Relaxed structures from a DFT study of one Y atom on free-standing pristine monolayer GaS

They can include metastable forms and reference structures, such as a clean host or a free molecule. Learned potentials proposed many of the starting structures, and made any amorphous part.

A slab (Ga32S32Y, net moment 1 μB), relaxed in r2SCAN+rVV10:
65
Lattice="14.3082 0 0 -7.1541 12.3913 0 0 0 19" pbc="T T F"
S 12.612 0.979 6.336
S 1.833 1.043 6.536
S 5.393 1.018 6.531
S 8.944 1.018 6.528
S 10.744 4.136 6.528
S 8.969 7.214 6.528
S -3.529 10.298 6.522
S 7.167 10.282 6.536
S 0.005 4.135 6.559
S 3.598 4.131 6.557
S 7.172 4.12 6.623
S -1.778 7.224 6.574
S 1.8 7.221 6.559
S 5.375 7.209 6.557
S 0.008 10.318 6.574
S 3.575 10.319 6.559
Ga -0.025 2.03 7.51
Ga -5.328 11.336 7.49
Ga 5.383 11.397 7.51
Ga 10.839 2.003 7.587
Ga 3.645 2.058 7.594
Ga -1.815 5.148 7.635
Ga 1.804 5.154 7.622
Ga -3.585 8.239 7.627
Ga 7.194 8.205 7.594
Ga 0.007 8.257 7.637
Ga 3.593 8.251 7.622
Ga -1.773 11.376 7.628
Ga 1.788 11.388 7.635
Ga 7.222 2.058 7.695
Ga 8.982 5.111 7.692
Ga 5.383 5.152 7.658
Ga 9.853 2.572 9.691
Ga -5.269 11.302 9.911
Ga -0.128 2.101 9.954
Ga 3.729 2.123 10.035
Ga 7.181 8.098 10.034
Ga 5.271 11.45 9.954
Ga 7.198 2.091 10.112
Ga 8.942 5.104 10.109
Ga -1.846 5.155 10.078
Ga 1.792 5.158 10.055
Ga 5.361 5.165 10.099
Ga -3.596 8.229 10.079
Ga -0.007 8.265 10.066
Ga 3.583 8.259 10.054
Ga -1.772 11.388 10.079
Ga 1.766 11.411 10.078
S 1.786 1.026 10.981
S 7.158 10.329 10.981
S -0.002 4.102 11.103
S -1.783 7.235 11.143
S 1.795 7.224 11.136
S -3.585 10.329 11.133
S -0.004 10.317 11.144
S 3.6 10.341 11.103
S 5.325 1.01 11.225
S 8.92 0.987 11.231
S 12.539 1.02 11.21
S 3.563 4.128 11.164
S 7.107 4.157 11.206
S 10.76 4.171 11.233
S 5.36 7.241 11.163
S 8.942 7.27 11.224
Y -7.071 12.342 12.664

A slab (Ga32S32Y, net moment 1 μB), relaxed in r2SCAN+rVV10:
65
Lattice="14.3082 0 0 -7.1541 12.3913 0 0 0 19" pbc="T T F"
S 1.789 1.038 6.237
S 8.935 1.037 6.236
S 12.516 1.062 6.248
S 5.363 7.226 6.237
S 3.551 10.314 6.248
S 7.176 10.315 6.249
S 5.362 1.032 6.271
S -0.002 4.14 6.261
S 3.574 4.133 6.272
S 7.153 4.133 6.271
S 10.728 4.14 6.261
S -1.792 7.23 6.268
S 1.779 7.226 6.259
S 8.947 7.226 6.262
S -3.573 10.323 6.261
S -0.009 10.324 6.262
Ga 5.363 11.36 7.207
Ga 0.016 2.073 7.332
Ga 3.567 2.062 7.338
Ga 7.158 2.062 7.337
Ga 10.708 2.074 7.332
Ga -1.791 5.165 7.336
Ga 1.785 5.166 7.341
Ga 5.364 5.174 7.338
Ga 8.942 5.166 7.342
Ga 3.577 8.242 7.332
Ga 7.147 8.243 7.335
Ga -3.58 8.263 7.337
Ga -0.002 8.262 7.337
Ga -5.352 11.375 7.335
Ga -1.792 11.358 7.342
Ga 1.771 11.374 7.332
Ga 5.366 11.358 9.621
Ga 0.024 2.067 9.778
Ga 3.568 2.06 9.778
Ga 7.163 2.06 9.778
Ga 10.705 2.071 9.779
Ga -1.79 5.158 9.773
Ga 1.787 5.165 9.778
Ga 5.365 5.173 9.778
Ga 8.94 5.166 9.779
Ga 3.588 8.241 9.778
Ga 7.145 8.247 9.782
Ga -3.583 8.264 9.775
Ga 0.004 8.264 9.774
Ga -5.358 11.373 9.782
Ga -1.793 11.359 9.779
Ga 1.772 11.376 9.779
S 5.365 1.034 10.847
S 3.576 4.131 10.846
S 7.152 4.13 10.847
S -1.789 7.228 10.845
S 1.79 1.033 10.883
S 8.94 1.033 10.884
S 12.518 0.963 10.877
S -0.001 4.124 10.851
S 10.728 4.126 10.852
S 1.794 7.233 10.851
S 5.365 7.226 10.882
S 8.935 7.233 10.853
S -3.584 10.33 10.854
S 0.002 10.33 10.851
S 3.638 10.365 10.881
S 7.08 10.368 10.891
Y 5.349 11.374 12.764

A slab (Ga32S32Y, net moment 1 μB), relaxed in r2SCAN+rVV10:
65
Lattice="14.3082 0 0 -7.1541 12.3913 0 0 0 19" pbc="T T F"
S 1.787 1.093 6.246
S 5.369 1.067 6.236
S 12.514 1.068 6.235
S 8.942 7.255 6.237
S -3.553 10.343 6.247
S 7.129 10.344 6.246
S 8.941 1.063 6.27
S -0.001 4.171 6.261
S 3.575 4.171 6.262
S 7.151 4.163 6.27
S 10.731 4.163 6.27
S -1.782 7.256 6.261
S 1.787 7.261 6.267
S 5.357 7.256 6.262
S 0.006 10.354 6.262
S 3.569 10.354 6.261
Ga -5.367 11.391 7.205
Ga -0.021 2.104 7.331
Ga 3.595 2.104 7.332
Ga 7.146 2.093 7.337
Ga 10.737 2.093 7.337
Ga -1.788 5.196 7.341
Ga 1.786 5.196 7.337
Ga 5.362 5.196 7.342
Ga 8.941 5.202 7.336
Ga -3.582 8.272 7.332
Ga -0.001 8.292 7.338
Ga 3.575 8.293 7.338
Ga 7.157 8.273 7.332
Ga -1.774 11.405 7.332
Ga 1.788 11.389 7.342
Ga 5.349 11.405 7.331
Ga -5.369 11.391 9.618
Ga -0.024 2.099 9.778
Ga 3.597 2.099 9.779
Ga 7.144 2.092 9.777
Ga 10.739 2.091 9.777
Ga -1.79 5.195 9.779
Ga 1.787 5.19 9.774
Ga 5.364 5.196 9.779
Ga 8.941 5.204 9.777
Ga -3.59 8.275 9.779
Ga -0.006 8.295 9.774
Ga 3.58 8.295 9.775
Ga 7.162 8.276 9.779
Ga -1.779 11.409 9.779
Ga 1.788 11.39 9.779
Ga 5.352 11.408 9.778
S 8.941 1.065 10.846
S 7.153 4.161 10.846
S 10.729 4.162 10.846
S 1.786 7.26 10.847
S 1.787 0.99 10.881
S 5.365 1.066 10.883
S 12.516 1.065 10.882
S -0.002 4.155 10.851
S 3.576 4.156 10.851
S -1.798 7.264 10.851
S 5.371 7.264 10.851
S 8.94 7.257 10.881
S -3.646 10.397 10.881
S -0.008 10.362 10.851
S 3.581 10.362 10.851
S 7.22 10.397 10.884
Y -5.365 11.396 12.765

A slab (Ga32S32Y, net moment 1 μB), relaxed in r2SCAN+rVV10:
65
Lattice="14.3082 0 0 -7.1541 12.3913 0 0 0 19" pbc="T T F"
S 7.255 10.386 5.96
S 5.305 7.194 6.742
S 3.516 10.293 6.742
S 8.967 1.06 6.947
S 12.548 1.069 6.903
S 7.189 4.14 6.947
S 1.777 7.223 6.944
S 8.984 7.239 6.907
S 1.784 1.022 7.03
S 5.376 1.04 6.976
S 0.01 4.114 6.974
S 3.594 4.112 6.976
S 10.734 4.134 7.022
S -1.801 7.248 6.975
S -3.59 10.33 7.031
S -0.009 10.352 6.978
Ga 7.093 8.519 7.435
Ga 5.558 11.183 7.432
Ga -5.648 11.198 7.745
Ga 3.614 8.284 7.916
Ga 10.771 2.034 8.046
Ga 7.174 2.078 8.029
Ga -1.764 5.179 8.036
Ga 1.797 5.162 8.021
Ga 5.401 5.211 7.965
Ga 8.934 5.215 8.048
Ga 0.002 8.27 8.022
Ga 1.847 11.367 7.965
Ga -0.008 2.051 8.074
Ga 3.593 2.051 8.069
Ga -3.595 8.264 8.076
Ga -1.795 11.382 8.07
Ga 6.898 10.182 9.288
Ga 1.83 5.194 10.45
Ga 5.447 5.232 10.403
Ga 3.664 8.312 10.378
Ga 1.888 11.396 10.403
Ga 0.001 2.127 10.525
Ga 3.649 2.126 10.497
Ga 7.195 2.09 10.468
Ga 10.786 2.051 10.488
Ga -1.74 5.192 10.46
Ga 8.957 5.218 10.49
Ga -3.524 8.232 10.527
Ga 0.047 8.281 10.451
Ga -1.701 11.392 10.498
Ga 7.205 8.554 11.256
Ga 5.643 11.254 11.259
Y -5.676 11.179 11.409
S 8.981 1.04 11.53
S 10.762 4.148 11.506
S 3.668 4.221 11.499
S 7.178 4.161 11.53
S 1.87 7.276 11.471
S 0.123 10.361 11.5
S 5.42 1.065 11.574
S 0.033 4.204 11.555
S -1.708 7.22 11.557
S 5.357 7.236 11.571
S 3.577 10.315 11.573
S 12.557 1.141 11.728
S 1.839 1.335 11.691
S 9.056 7.205 11.731
S -3.29 10.219 11.694
S 6.891 10.176 13.04

A slab (Ga32S32Y, net moment 1 μB), relaxed in r2SCAN+rVV10:
65
Lattice="14.3082 0 0 -7.1541 12.3913 0 0 0 19" pbc="T T F"
S -3.514 10.462 5.86
S -1.752 7.209 6.337
S 0.102 10.301 6.339
S 5.334 1.182 6.372
S 12.526 1.048 6.544
S 8.938 1.066 6.466
S 10.708 4.146 6.517
S 3.553 4.182 6.475
S 7.164 4.188 6.527
S 1.808 7.249 6.49
S 5.405 7.281 6.548
S 8.931 7.251 6.451
S 3.645 10.362 6.5
S 1.773 0.984 6.646
S -0.017 4.131 6.568
S 7.215 10.338 6.61
Ga -3.512 8.462 7.143
Ga -1.792 11.378 7.107
Ga 7.133 2.089 7.521
Ga -0.027 8.263 7.491
Ga -5.118 11.202 7.515
Ga 1.813 11.377 7.508
Ga 3.552 2.134 7.566
Ga 10.716 2.077 7.584
Ga -1.829 5.219 7.563
Ga 1.784 5.198 7.588
Ga 5.348 5.202 7.572
Ga 8.955 5.228 7.603
Ga 3.588 8.299 7.576
Ga 5.408 11.384 7.641
Ga -0.023 2.066 7.664
Ga 7.215 8.273 7.666
Ga -3.837 9.731 9.165
Ga -1.854 11.3 9.605
Ga -0.107 8.285 9.944
Ga 1.753 11.37 9.942
Ga 7.076 2.028 9.956
Ga 10.676 2.067 10.024
Ga 3.482 2.193 10
Ga 1.746 5.226 10.024
Ga 5.325 5.217 10.001
Ga -1.902 5.255 10.002
Ga 3.544 8.306 10.006
Ga -0.093 2.146 10.089
Ga 8.897 5.17 10.05
Ga 7.183 8.275 10.127
Ga 5.377 11.389 10.077
S 5.193 0.864 10.901
S -0.147 10.391 10.887
S 7.072 4.073 11.046
S 1.715 7.311 11.041
S 8.855 1.024 11.053
S 12.452 1.063 11.148
S 10.685 4.131 11.092
S 3.564 4.229 11.105
S -0.101 4.255 11.063
S 5.311 7.26 11.089
S 3.516 10.366 11.076
S -1.77 7.227 11.209
S 7.111 10.329 11.173
S 1.724 1.442 11.296
S 8.743 7.063 11.369
Ga -3.704 8.467 11.356
Y -4.714 11.31 11.384
S -3.75 9.774 13.14

A slab (Ga32S32Y, net moment 1 μB), relaxed in r2SCAN+rVV10:
65
Lattice="14.3082 0 0 -7.1541 12.3913 0 0 0 19" pbc="T T F"
S 0.006 4.253 6.991
S -1.682 7.176 6.991
S 5.307 1.001 7.15
S 8.918 1.043 7.079
S 1.712 1.157 7.108
S 3.588 4.146 7.103
S 7.149 4.107 7.079
S 10.729 4.131 7.085
S 1.848 7.264 7.094
S 5.4 7.254 7.088
S -3.506 10.201 7.105
S 0.019 10.331 7.104
S 3.617 10.346 7.088
S 12.505 1.062 7.163
S 8.959 7.204 7.164
S 7.259 10.387 7.288
Ga -0.06 2.287 8.138
Ga -1.776 5.173 8.139
Ga 5.387 5.181 8.147
Ga -3.418 8.102 8.139
Ga 1.814 11.371 8.148
Ga 7.123 2.049 8.169
Ga 3.527 2.086 8.194
Ga 10.689 2.08 8.177
Ga 8.933 5.122 8.177
Ga 1.802 5.2 8.156
Ga 0.037 8.256 8.156
Ga 3.625 8.29 8.184
Ga -1.797 11.308 8.194
Ga 7.158 8.251 8.253
Ga 5.359 11.371 8.253
Ga -4.999 10.157 8.88
Ga -6.231 12.286 8.888
Ga -0.019 2.149 10.613
Ga 3.57 2.126 10.637
Ga 7.147 2.063 10.61
Ga 10.703 2.08 10.614
Ga 8.94 5.134 10.613
Ga -1.775 5.174 10.58
Ga 1.777 5.179 10.602
Ga 5.38 5.173 10.576
Ga -3.516 8.207 10.613
Ga 0.006 8.245 10.603
Ga 3.593 8.272 10.63
Ga -1.743 11.324 10.637
Ga 1.804 11.369 10.576
Ga 7.118 8.217 10.682
Ga 5.307 11.352 10.682
Y -5.395 11.343 11.492
S 5.345 1.022 11.678
S 8.929 1.031 11.685
S 12.517 1.066 11.678
S 7.144 4.122 11.685
S 10.745 4.141 11.676
S -0.025 4.213 11.704
S 3.608 4.193 11.659
S -1.732 7.169 11.705
S 1.799 7.236 11.671
S 5.327 7.16 11.722
S 8.969 7.212 11.677
S 0.068 10.324 11.658
S 3.497 10.33 11.723
S 1.776 1.481 11.955
S -3.196 10.094 11.956
S 6.755 10.097 12.009

A slab (Ga32S32Y, net moment 1 μB), relaxed in r2SCAN+rVV10:
65
Lattice="14.3082 0 0 -7.1541 12.3913 0 0 0 19" pbc="T T F"
S 0.025 4.351 7.014
S -1.666 7.175 7.011
S 8.971 7.145 7.143
S 5.354 7.223 7.127
S -3.506 10.219 7.117
S 3.509 10.313 7.077
S 5.306 1.006 7.193
S 8.895 1.049 7.16
S 7.121 4.114 7.197
S 10.751 4.132 7.156
S 3.579 4.16 7.164
S 1.844 7.295 7.205
S -0.06 10.333 7.166
S 1.706 1.097 7.422
S 12.597 1.063 7.361
S 7.172 10.345 7.526
Ga 7.093 2.047 8.249
Ga 0.056 2.482 8.172
Ga 8.944 5.125 8.238
Ga -1.787 5.221 8.214
Ga 1.831 5.236 8.234
Ga -3.444 8.106 8.165
Ga -0.009 8.269 8.223
Ga 1.722 11.359 8.213
Ga 3.574 2.108 8.273
Ga 10.671 2.085 8.262
Ga 5.35 5.194 8.255
Ga 7.168 8.158 8.266
Ga 3.646 8.314 8.251
Ga -1.866 11.319 8.264
Ga 4.511 11.671 8.59
Ga -5.163 10.022 8.732
Y -6.98 12.307 9.317
Ga -3.584 8.232 10.604
Ga 3.615 2.138 10.681
Ga 7.119 2.06 10.692
Ga 10.677 2.098 10.668
Ga -0.016 2.452 10.708
Ga 8.945 5.148 10.677
Ga 1.815 5.22 10.691
Ga 5.357 5.204 10.707
Ga -1.801 5.251 10.679
Ga 7.204 8.19 10.664
Ga -0.03 8.264 10.671
Ga 3.628 8.276 10.708
Ga -1.767 11.344 10.718
Ga 1.777 11.37 10.661
Ga -4.995 11.151 10.851
Ga 5.149 11.311 10.915
S 1.698 1.121 11.559
S 7.167 10.35 11.629
S 12.57 1.125 11.661
S 1.807 7.277 11.727
S 5.335 1.029 11.793
S 8.928 1.034 11.758
S 7.142 4.129 11.754
S 3.569 4.173 11.799
S 10.751 4.154 11.757
S -1.756 7.233 11.807
S 5.368 7.24 11.828
S 8.984 7.201 11.761
S 0.019 10.321 11.764
S -0.003 4.338 11.884
S 3.453 10.289 11.935
S -3.364 10.175 11.989

A slab (Ga32S32Y, net moment 1 μB), relaxed in r2SCAN+rVV10:
65
Lattice="14.3082 0 0 -7.1541 12.3913 0 0 0 19" pbc="T T F"
S 8.813 7.069 6.58
S 6.814 10.185 6.646
S -1.674 7.093 6.673
S 5.215 7.109 6.836
S 3.346 10.306 6.842
S 12.504 1.062 6.918
S 7.04 4.025 6.89
S 10.695 4.087 6.886
S 8.858 1.002 6.963
S 0.002 4.06 6.963
S 3.521 4.052 7.016
S 1.72 7.199 6.95
S -3.6 10.142 7.024
S 1.775 1.072 7.06
S -0.17 10.354 7.137
S 5.234 0.917 7.301
Ga -3.596 7.903 7.648
Ga 7.068 8.15 7.705
Ga 5.167 11.316 7.822
Ga -1.801 5.139 7.927
Ga 8.852 5.119 7.868
Ga 10.683 2.042 7.983
Ga 1.754 5.142 8.045
Ga 5.307 5.11 8.006
Ga -0.098 8.204 8.002
Ga 3.511 8.256 7.951
Ga -0.016 2.049 8.101
Ga 7.114 2.042 8.09
Ga 1.691 11.353 8.075
Ga 3.458 2.07 8.255
Y -5.704 11.176 8.31
Ga -1.971 11.214 8.341
Ga -3.502 7.771 10.049
Ga -3.713 10.111 10.138
Ga 7.226 8.237 10.153
Ga 8.904 5.187 10.315
Ga 5.278 11.437 10.261
Ga 10.715 2.081 10.42
Ga -1.79 5.182 10.366
Ga 5.387 5.248 10.438
Ga 3.582 8.324 10.385
Ga 7.2 2.177 10.504
Ga 1.773 5.239 10.482
Ga -0.076 8.268 10.451
Ga 1.804 11.397 10.505
Ga 0.016 2.145 10.565
Ga 3.515 2.277 10.694
S 7.319 10.483 10.826
Ga -1.74 11.503 11.011
Ga -5.008 11.981 11.048
S 8.951 7.261 11.342
S 10.699 4.172 11.412
S 5.449 7.365 11.39
S 12.499 1.024 11.485
S -0.051 4.238 11.54
S 7.177 4.241 11.531
S -1.83 7.189 11.515
S 1.785 7.32 11.492
S 3.635 10.362 11.5
S 8.956 1.074 11.571
S 3.607 4.372 11.639
S 5.424 1.286 11.68
S 0.085 10.301 11.652
S 1.726 1.558 12.065
S -3.456 10.841 12.419

A slab (Ga32S32Y, net moment 1 μB), relaxed in r2SCAN+rVV10:
65
Lattice="14.3082 0 0 -7.1541 12.3913 0 0 0 19" pbc="T T F"
S -4.333 10.772 6.361
Y -6.445 11.983 6.546
S 12.566 1.006 7.843
S 5.398 1.048 7.898
S -0.075 4.246 7.916
S 3.579 4.192 7.917
S 5.314 7.196 7.917
S 8.945 7.19 7.898
S 3.441 10.332 7.914
S 8.931 1.029 7.961
S 1.774 1.374 7.984
S 7.135 4.14 7.96
S 10.728 4.142 7.962
S -1.854 7.301 7.961
S 1.731 7.262 7.983
S 6.857 10.168 7.987
S -0.095 10.345 7.962
Ga -4.135 10.643 8.658
Ga 7.139 2.077 9.031
Ga 10.72 2.071 8.995
Ga -0.076 2.217 9.025
Ga 3.705 2.151 9.01
Ga 1.766 5.18 9.01
Ga 5.342 5.177 9.034
Ga 8.924 5.169 9.031
Ga -1.826 5.255 9.046
Ga 7.145 8.105 9.01
Ga 3.552 8.271 9.01
Ga 1.692 11.345 9.045
Ga 5.197 11.348 9.025
Ga -3.64 8.25 9.104
Ga -0.071 8.301 9.065
Ga -1.809 11.42 9.105
Ga -5.184 11.256 10.926
Ga 10.769 2.043 11.447
Ga -0.014 2.07 11.436
Ga 3.628 2.076 11.434
Ga 7.171 8.21 11.434
Ga 5.355 11.368 11.436
Ga 7.141 2.063 11.473
Ga 1.789 5.148 11.451
Ga -1.77 5.18 11.488
Ga 5.359 5.166 11.475
Ga 8.937 5.175 11.473
Ga -3.553 8.184 11.538
Ga -0.018 8.269 11.513
Ga 3.591 8.267 11.451
Ga 1.783 11.333 11.487
Ga -1.716 11.372 11.54
S 1.811 0.909 12.221
S 7.273 10.368 12.219
S 8.963 1.035 12.505
S 12.543 1.019 12.537
S 0.016 4.109 12.542
S 3.568 4.124 12.537
S 7.152 4.13 12.537
S 10.738 4.11 12.505
S 1.804 7.219 12.51
S 5.366 7.239 12.536
S -3.571 10.319 12.451
S 3.603 10.322 12.541
S 5.37 1.067 12.597
S -1.748 7.193 12.639
S 8.914 7.205 12.6
S 0.049 10.308 12.635

A slab (Ga32S32Y, net moment 1 μB), relaxed in r2SCAN+rVV10:
65
Lattice="14.3082 0 0 -7.1541 12.3913 0 0 0 19" pbc="T T F"
Y -5.629 11.295 6.555
S 6.444 10.048 6.752
S 1.801 1.397 7.196
S 8.917 1.046 7.521
S 12.522 1.044 7.507
S 7.144 4.148 7.526
S -0.033 4.177 7.546
S 10.725 4.154 7.514
S 1.761 7.234 7.516
S 5.368 1.027 7.609
S 3.606 4.169 7.572
S -1.78 7.239 7.582
S 5.382 7.214 7.594
S 8.98 7.267 7.56
S -3.444 10.291 7.593
S -0.036 10.344 7.603
S 3.418 10.335 7.552
Ga 5.362 11.278 8.418
Ga 0.039 2.07 8.539
Ga 7.257 8.555 8.498
Ga 3.545 2.083 8.592
Ga 7.173 2.11 8.629
Ga 10.71 2.084 8.572
Ga -1.805 5.173 8.627
Ga 1.784 5.187 8.605
Ga 5.382 5.194 8.649
Ga 8.926 5.171 8.597
Ga 3.566 8.24 8.585
Ga -3.556 8.233 8.701
Ga 0.015 8.262 8.654
Ga -1.75 11.393 8.742
Ga 1.728 11.398 8.657
Ga -5.524 10.724 9.177
Ga 5.467 11.299 10.918
Ga 0.078 2.018 10.992
Ga 10.728 2.075 11.007
Ga 1.796 5.172 11.042
Ga 8.943 5.172 11.037
Ga 3.564 8.24 11.016
Ga 7.123 8.342 10.991
Ga 3.541 2.043 11.053
Ga 7.18 2.091 11.07
Ga -1.787 5.153 11.052
Ga 5.385 5.158 11.065
Ga 0.024 8.25 11.096
Ga 1.793 11.39 11.071
Ga -3.544 8.307 11.151
Ga -1.779 11.327 11.191
Ga -5.237 11.303 11.446
S 12.549 0.993 11.964
S 3.631 10.343 12.014
S 5.37 1.062 12.121
S 8.969 1.058 12.145
S 0.011 4.086 12.07
S 3.579 4.119 12.104
S 10.731 4.125 12.112
S 5.36 7.235 12.091
S 8.912 7.261 12.061
S 7.177 4.146 12.154
S -1.757 7.193 12.161
S 1.806 7.216 12.155
S 0.058 10.318 12.185
S 1.804 1.085 12.259
S 7.092 10.311 12.259
S -3.42 10.251 12.445

A slab (Ga32S32Y, net moment 1 μB), relaxed in r2SCAN+rVV10:
65
Lattice="14.3082 0 0 -7.1541 12.3913 0 0 0 19" pbc="T T F"
S 3.226 10.318 6.741
S 1.689 7.14 7.233
S 8.9 1.11 7.311
S 12.496 1.072 7.251
S 9.084 7.138 7.309
S -0.153 10.303 7.315
S 5.31 1.034 7.391
S 0.002 4.064 7.442
S 3.584 4.116 7.373
S 10.758 4.108 7.383
S 7.14 4.17 7.373
S -1.796 7.188 7.351
S 1.743 0.971 7.496
S -3.653 10.298 7.457
S 5.427 7.323 7.672
S 7.097 10.226 7.778
Ga 3.371 8.443 8.07
Ga 1.707 11.336 8.22
Ga 4.833 11.406 8.213
Ga 10.734 2.038 8.416
Ga 7.114 2.085 8.429
Ga 1.802 5.146 8.442
Ga -0.015 8.253 8.415
Ga -0.068 1.985 8.528
Ga 3.544 2.065 8.5
Ga 5.344 5.124 8.517
Ga 8.974 5.106 8.455
Ga -1.772 5.151 8.468
Ga -3.513 8.226 8.494
Ga -1.856 11.359 8.474
Ga 7.507 8.063 8.59
Ga -5.379 11.337 8.645
Y 5.538 9.453 10.078
Ga 2.726 8.733 10.412
Ga 1.79 11.383 10.681
Ga 3.559 2.081 10.946
Ga 7.141 2.079 10.866
Ga 10.748 2.067 10.879
Ga 9.014 5.082 10.905
Ga -1.742 5.177 10.904
Ga 1.864 5.22 10.873
Ga 5.406 5.162 10.931
Ga -0.004 8.288 10.861
Ga -1.794 11.376 10.905
Ga 5.628 11.984 10.873
Ga 0.011 2.131 10.992
Ga -3.467 8.226 10.958
Ga -5.333 11.284 11.062
Ga 7.567 7.946 11.205
S 5.472 7.263 11.812
S 3.615 10.421 11.762
S 8.938 1.019 11.868
S 1.832 7.277 11.922
S 0.035 10.376 11.886
S 1.775 1.029 12.047
S 5.367 1.052 11.974
S 7.201 4.108 11.982
S 10.787 4.091 11.957
S 0.079 4.213 11.975
S 3.595 4.158 12.004
S -1.701 7.211 12.02
S 7.342 10.052 12.128
S -3.485 10.281 12.053
S 9.281 6.997 12.199
S 12.497 1.336 12.259

A slab (Ga32S32Y, net moment 1 μB), relaxed in r2SCAN+rVV10:
65
Lattice="14.3082 0 0 -7.1541 12.3913 0 0 0 19" pbc="T T F"
S 7.234 10.208 5.855
S 5.29 7.158 6.34
S 3.539 10.309 6.341
S 9.084 7.187 6.376
S 5.371 1.024 6.547
S 12.541 1.036 6.452
S 8.964 1.051 6.518
S 3.571 4.059 6.502
S 7.181 4.123 6.467
S 10.772 4.099 6.528
S -1.736 7.229 6.478
S 1.792 7.207 6.491
S 1.765 0.982 6.605
S 0.022 4.075 6.551
S 0.005 10.346 6.571
S -3.615 10.369 6.646
Ga 7.168 8.261 7.107
Ga 5.506 11.205 7.145
Ga 5.366 5.137 7.51
Ga 8.97 5.174 7.523
Ga 3.588 8.288 7.493
Ga -5.63 11.231 7.505
Ga 3.573 2.021 7.643
Ga 10.777 2.028 7.604
Ga 7.168 2.078 7.586
Ga 1.812 5.14 7.578
Ga -1.75 5.165 7.574
Ga -3.508 8.255 7.569
Ga 0.03 8.252 7.591
Ga 1.854 11.372 7.565
Ga -0.024 2.01 7.666
Ga -1.782 11.384 7.667
Ga 6.777 10.859 9.165
Ga 7.132 8.356 9.606
Ga 5.39 5.194 9.944
Ga 3.648 8.346 9.946
Ga 7.179 2.117 10.025
Ga -1.726 5.176 10.003
Ga 1.841 5.175 10.007
Ga 8.946 5.253 9.957
Ga -3.422 8.287 10.004
Ga 0.072 8.271 10.027
Ga 1.92 11.417 10.004
Ga -0.005 2.035 10.127
Ga 3.592 2.045 10.079
Ga 10.756 2.107 10.051
Ga -1.679 11.404 10.093
S 5.493 7.33 10.889
S 8.88 7.468 10.9
S 10.718 4.236 11.048
S 1.894 7.256 11.044
S 5.422 1.081 11.149
S 8.963 1.079 11.094
S 0.052 4.166 11.087
S 3.638 4.169 11.078
S 7.186 4.216 11.055
S -1.7 7.195 11.107
S 0.154 10.357 11.064
S 1.808 1.071 11.176
S 3.565 10.317 11.209
S -3.193 10.182 11.303
S 12.472 1.292 11.368
Y -5.739 10.82 11.396
Ga 5.606 11.37 11.353
S 6.752 10.761 13.145

A slab (Ga32S32Y, net moment 1 μB), relaxed in r2SCAN+rVV10:
65
Lattice="14.3082 0 0 -7.1541 12.3913 0 0 0 19" pbc="T T F"
S -3.357 10.174 6.975
S 0.036 4.291 7.098
S -0.059 10.275 7.104
S 5.346 1.021 7.182
S 8.885 1.058 7.176
S 3.589 4.162 7.195
S 7.148 4.166 7.228
S 10.747 4.156 7.161
S -1.728 7.186 7.173
S 8.984 7.221 7.221
S 5.388 7.277 7.233
S 3.527 10.356 7.192
S 1.851 7.278 7.253
S 1.748 1.033 7.435
S 7.147 10.382 7.446
S 12.624 1.052 7.467
Ga -5.085 11.069 7.994
Ga -1.76 11.334 8.248
Ga 1.662 11.34 8.219
Ga 3.637 2.112 8.303
Ga 7.124 2.083 8.265
Ga 10.654 2.1 8.304
Ga -0.006 2.43 8.308
Ga -1.801 5.175 8.277
Ga 1.835 5.222 8.288
Ga 5.367 5.214 8.294
Ga 8.973 5.157 8.289
Ga -3.511 8.198 8.284
Ga 0.012 8.265 8.274
Ga 7.213 8.257 8.321
Ga 3.633 8.36 8.313
Ga 4.195 11.888 8.845
Y 7.182 12.238 9.507
Ga -5.01 10.448 10.387
Ga 3.591 2.08 10.706
Ga 7.131 2.063 10.705
Ga 10.703 2.06 10.698
Ga 8.985 5.122 10.737
Ga -1.796 5.17 10.741
Ga 1.826 5.2 10.74
Ga 5.361 5.172 10.74
Ga 7.207 8.15 10.73
Ga -3.522 8.195 10.747
Ga 0.004 8.285 10.719
Ga -1.764 11.332 10.716
Ga 1.768 11.377 10.666
Ga 0.085 2.386 10.839
Ga 3.599 8.266 10.764
Ga 5.111 11.16 10.966
S 1.736 0.969 11.485
S 7.323 10.3 11.642
S 12.601 1.077 11.668
S 5.352 1.014 11.778
S 8.925 1.028 11.773
S 3.578 4.131 11.823
S 7.156 4.121 11.784
S 10.762 4.127 11.844
S -1.729 7.199 11.827
S 1.8 7.246 11.793
S 9.001 7.164 11.835
S -0.008 10.323 11.811
S 0.022 4.309 11.944
S 5.374 7.222 11.851
S -3.396 10.254 11.941
S 3.382 10.248 12.025
